Relaxed surfaces of Mg2PtLi (Fm-3m)

Miller indices refer to the conventional cell with roughly a = 6.4 Å. A slab's termination, or an adsorbate's site, needn't be the most stable one. Unless it was free, the lattice is the bulk crystal's, which may come from another functional.

A (111) slab (4 Li, 8 Mg and 4 Pt atoms), relaxed in RPBE:
16
Lattice="4.5942 0 0 0 7.9574 0 0 0 21.8224" pbc="T T F"
Li 0 2.736 7.276
Mg 0 5.468 8.115
Mg 2.297 1.16 8.165
Pt 2.297 3.887 8.969
Pt 0 0.05 9.211
Mg 2.297 6.555 9.845
Mg 0 2.7 10.052
Li 2.297 1.213 10.901
Li 0 5.418 10.922
Mg 2.297 3.931 11.771
Mg 0 0.077 11.977
Pt 2.297 6.582 12.611
Pt 0 2.744 12.853
Mg 2.297 1.163 13.707
Mg 0 5.471 13.657
Li 2.297 3.895 14.547

A (111) slab with H added as an adsorbate (1 H, 8 Li, 16 Mg and 8 Pt atoms), relaxed in RPBE with the first 18 atoms held:
33
Lattice="4.5942 7.9574 0 -4.5942 7.9574 0 0 0 21.8224" pbc="T T F"
Li 0 2.736 6.026
Li 0 10.694 6.026
Mg 0 5.468 6.865
Mg -2.297 9.117 6.915
Mg 2.297 9.117 6.915
Mg 0 13.426 6.865
Pt -2.297 11.845 7.719
Pt 2.297 11.845 7.719
Pt 0 0.05 7.961
Pt 0 8.007 7.961
Mg -2.297 6.555 8.595
Mg 2.297 6.555 8.595
Mg 0 2.7 8.802
Mg 0 10.657 8.802
Li 0 5.418 9.672
Li -2.297 9.171 9.651
Li 2.297 9.171 9.651
Li 0 13.375 9.672
Mg -2.298 11.886 10.511
Mg 2.298 11.886 10.511
Mg 0 8.015 10.694
Mg 0 0.083 10.762
Pt -2.305 6.567 11.359
Pt 2.305 6.567 11.359
Pt 0 10.667 11.584
Pt 0 2.766 11.753
Mg 0 5.592 12.417
Mg -2.227 9.084 12.449
Mg 2.227 9.084 12.449
Mg 0 13.374 12.405
H 0 3.477 13.322
Li -2.164 3.882 13.275
Li 2.164 3.882 13.275

A (111) slab with H added as an adsorbate (1 H, 8 Li, 16 Mg and 8 Pt atoms), relaxed in RPBE with the first 18 atoms held:
33
Lattice="4.5942 7.9574 0 -4.5942 7.9574 0 0 0 21.8224" pbc="T T F"
Li 0 2.736 6.026
Li 0 10.694 6.026
Mg 0 5.468 6.865
Mg -2.297 9.117 6.915
Mg 2.297 9.117 6.915
Mg 0 13.426 6.865
Pt -2.297 11.845 7.719
Pt 2.297 11.845 7.719
Pt 0 0.05 7.961
Pt 0 8.007 7.961
Mg -2.297 6.555 8.595
Mg 2.297 6.555 8.595
Mg 0 2.7 8.802
Mg 0 10.657 8.802
Li 0 5.418 9.672
Li -2.297 9.171 9.651
Li 2.297 9.171 9.651
Li 0 13.375 9.672
Mg 0 8.047 10.614
Mg -2.313 11.9 10.591
Mg 2.313 11.9 10.591
Mg 0 15.913 10.758
Pt -2.286 6.603 11.358
Pt 2.286 6.603 11.358
Pt 0 2.581 11.497
Pt 0 10.64 11.501
Mg -2.243 9.172 12.441
Mg 2.243 9.172 12.441
Mg 0 13.268 12.425
Mg 0 6.281 12.816
Li -1.443 4.005 13.383
Li 1.443 4.005 13.383
H 0 4.913 14.146

A (111) slab (8 Li, 16 Mg and 8 Pt atoms), relaxed in RPBE with the first 18 atoms held:
32
Lattice="4.5942 7.9574 0 -4.5942 7.9574 0 0 0 21.8224" pbc="T T F"
Li 0 2.736 6.026
Li 0 10.694 6.026
Mg 0 5.468 6.865
Mg -2.297 9.117 6.915
Mg 2.297 9.117 6.915
Mg 0 13.426 6.865
Pt -2.297 11.845 7.719
Pt 2.297 11.845 7.719
Pt 0 0.05 7.961
Pt 0 8.007 7.961
Mg -2.297 6.555 8.595
Mg 2.297 6.555 8.595
Mg 0 2.7 8.802
Mg 0 10.657 8.802
Li 0 5.418 9.672
Li -2.297 9.171 9.651
Li 2.297 9.171 9.651
Li 0 13.375 9.672
Mg -2.297 11.89 10.516
Mg 2.297 11.89 10.516
Mg 0 0.075 10.728
Mg 0 8.032 10.726
Pt -2.298 6.581 11.363
Pt 2.298 6.581 11.363
Pt 0 2.751 11.609
Pt 0 10.704 11.604
Mg 0 5.483 12.405
Mg 0 13.432 12.407
Mg -2.296 9.121 12.45
Mg 2.296 9.121 12.45
Li -2.305 11.858 13.291
Li 2.305 11.858 13.291

A (111) slab with CO added as an adsorbate (1 C, 8 Li, 16 Mg, 1 O and 8 Pt atoms), relaxed in RPBE with the first 18 atoms held:
34
Lattice="4.5942 7.9574 0 -4.5942 7.9574 0 0 0 21.8224" pbc="T T F"
Li 0 2.736 6.026
Li 0 10.694 6.026
Mg 0 5.468 6.865
Mg -2.297 9.117 6.915
Mg 2.297 9.117 6.915
Mg 0 13.426 6.865
Pt -2.297 11.845 7.719
Pt 2.297 11.845 7.719
Pt 0 0.05 7.961
Pt 0 8.007 7.961
Mg -2.297 6.555 8.595
Mg 2.297 6.555 8.595
Mg 0 2.7 8.802
Mg 0 10.657 8.802
Li 0 5.418 9.672
Li -2.297 9.171 9.651
Li 2.297 9.171 9.651
Li 0 13.375 9.672
Mg -2.313 11.891 10.512
Mg 2.313 11.891 10.512
Mg 0 8.026 10.664
Mg 0 0.1 10.756
Pt -2.298 6.584 11.35
Pt 2.298 6.584 11.35
Pt 0 10.706 11.609
Pt 0 2.751 11.92
Mg 0 5.608 12.414
Mg 0 13.45 12.38
Mg -2.122 9.063 12.455
Mg 2.122 9.063 12.455
Li -2.219 11.872 13.261
Li 2.219 11.872 13.261
C 0 2.58 13.813
O 0 2.477 14.994

A (111) slab with CO added as an adsorbate (1 C, 8 Li, 16 Mg, 1 O and 8 Pt atoms), relaxed in RPBE with the first 18 atoms held:
34
Lattice="4.5942 7.9574 0 -4.5942 7.9574 0 0 0 21.8224" pbc="T T F"
Li 0 2.736 6.026
Li 0 10.694 6.026
Mg 0 5.468 6.865
Mg -2.297 9.117 6.915
Mg 2.297 9.117 6.915
Mg 0 13.426 6.865
Pt -2.297 11.845 7.719
Pt 2.297 11.845 7.719
Pt 0 0.05 7.961
Pt 0 8.007 7.961
Mg -2.297 6.555 8.595
Mg 2.297 6.555 8.595
Mg 0 2.7 8.802
Mg 0 10.657 8.802
Li 0 5.418 9.672
Li -2.297 9.171 9.651
Li 2.297 9.171 9.651
Li 0 13.375 9.672
Mg 2.277 11.925 10.488
Mg -2.27 11.889 10.629
Mg 0.027 0.057 10.738
Mg -0.025 8.019 10.743
Pt 2.314 6.632 11.283
Pt -2.259 6.548 11.404
Pt 0.052 10.674 11.636
Pt -0.068 2.684 11.655
Mg -0.029 13.44 12.387
Mg 0.153 5.508 12.495
Mg -2.297 9.111 12.467
Mg 2.216 9.105 12.459
Li -2.289 3.982 13.25
C 0.723 3.246 13.365
Li -1.061 11.17 13.996
O -2.951 10.748 14.092

A (111) slab (8 Li, 16 Mg and 8 Pt atoms), relaxed in RPBE with the first 18 atoms held:
32
Lattice="4.5942 7.9574 0 -4.5942 7.9574 0 0 0 21.8224" pbc="T T F"
Li 0 2.736 6.026
Li 0 10.694 6.026
Mg 0 5.468 6.865
Mg -2.297 9.117 6.915
Mg 2.297 9.117 6.915
Mg 0 13.426 6.865
Pt -2.297 11.845 7.719
Pt 2.297 11.845 7.719
Pt 0 0.05 7.961
Pt 0 8.007 7.961
Mg -2.297 6.555 8.595
Mg 2.297 6.555 8.595
Mg 0 2.7 8.802
Mg 0 10.657 8.802
Li 0 5.418 9.672
Li -2.297 9.171 9.651
Li 2.297 9.171 9.651
Li 0 13.375 9.672
Mg 2.282 11.919 10.467
Mg -2.284 11.892 10.62
Mg -4.566 7.997 10.744
Mg -0.036 8.018 10.778
Pt 2.303 6.64 11.286
Pt -2.296 6.549 11.419
Pt -0.069 2.723 11.503
Pt 0.053 10.666 11.606
Mg 0.173 5.376 12.4
Mg -2.385 9.297 12.439
Mg 2.325 9.163 12.465
Mg -0.145 13.35 12.456
Li -2.253 4.047 13.176
Li -0.119 10.517 14.104
